Relaxed crystal structures

PdCu3 (Pm-3m), relaxed in PBE:
{"group": "Pm-3m", "cell": {"a": 3.72}, "sites": [["Pd", "1a", 0, 0, 0], ["Cu", "3c", 0, 0.5, 0.5]]}

Cu (Fm-3m), relaxed in PBE:
{"group": "Fm-3m", "cell": {"a": 3.629}, "sites": [["Cu", "4a", 0, 0, 0]]}

PdCu4 (P42/m), relaxed in PBE:
{"group": "P4_2/m", "cell": {"a": 5.903, "c": 7.293}, "sites": [["Pd", "4j", 0.2078, 0.3974, 0], ["Cu", "4j", 0.3958, 0.808, 0], ["Cu", "2a", 0, 0, 0], ["Cu", "2f", 0.5, 0.5, 0.25], ["Cu", "8k", 0.2974, 0.0969, 0.2493]]}

PdCu3 (Fm-3m), relaxed in PBE:
{"group": "Fm-3m", "cell": {"a": 5.915}, "sites": [["Pd", "4a", 0, 0, 0], ["Cu", "4b", 0.5, 0.5, 0.5], ["Cu", "8c", 0.25, 0.25, 0.25]]}

PdCu4 (P213), relaxed in PBE:
{"group": "P2_13", "cell": {"a": 6.42}, "sites": [["Pd", "4a", 0.6929, 0.6929, 0.6929], ["Cu", "4a", 0.0483, 0.0483, 0.0483], ["Cu", "12b", 0.1248, 0.1973, 0.4447]]}

PdCu2 (P-3m1), relaxed in PBE:
{"group": "P-3m1", "cell": {"a": 2.691, "c": 6.339}, "sites": [["Pd", "1a", 0, 0, 0], ["Cu", "2d", "1/3", "2/3", 0.3422]]}

PdCu5 (F-43m), relaxed in PBE:
{"group": "F-43m", "cell": {"a": 6.767}, "sites": [["Pd", "4a", 0, 0, 0], ["Cu", "4c", 0.25, 0.25, 0.25], ["Cu", "16e", 0.6248, 0.6248, 0.6248]]}

Pd2Cu5 (P6/mmm), relaxed in PBE:
{"group": "P6/mmm", "cell": {"a": 4.754, "c": 4.689}, "sites": [["Pd", "2d", "1/3", "2/3", 0.5], ["Cu", "2e", 0, 0, 0.2526], ["Cu", "3f", 0.5, 0, 0]]}

PdCu7 (Im-3m), relaxed in PBE:
{"group": "Im-3m", "cell": {"a": 5.852}, "sites": [["Pd", "2a", 0, 0, 0], ["Cu", "6b", 0, 0.5, 0.5], ["Cu", "8c", 0.25, 0.25, 0.25]]}

PdCu7 (Fm-3m), relaxed in PBE:
{"group": "Fm-3m", "cell": {"a": 7.356}, "sites": [["Pd", "4a", 0, 0, 0], ["Cu", "4b", 0.5, 0.5, 0.5], ["Cu", "24d", 0, 0.25, 0.25]]}

PdCu5 (P-6m2), relaxed in PBE:
{"group": "P-6m2", "cell": {"a": 2.636, "c": 12.634}, "sites": [["Pd", "1a", 0, 0, 0], ["Cu", "2h", "1/3", "2/3", 0.1753], ["Cu", "2i", "2/3", "1/3", 0.3374], ["Cu", "1b", 0, 0, 0.5]]}
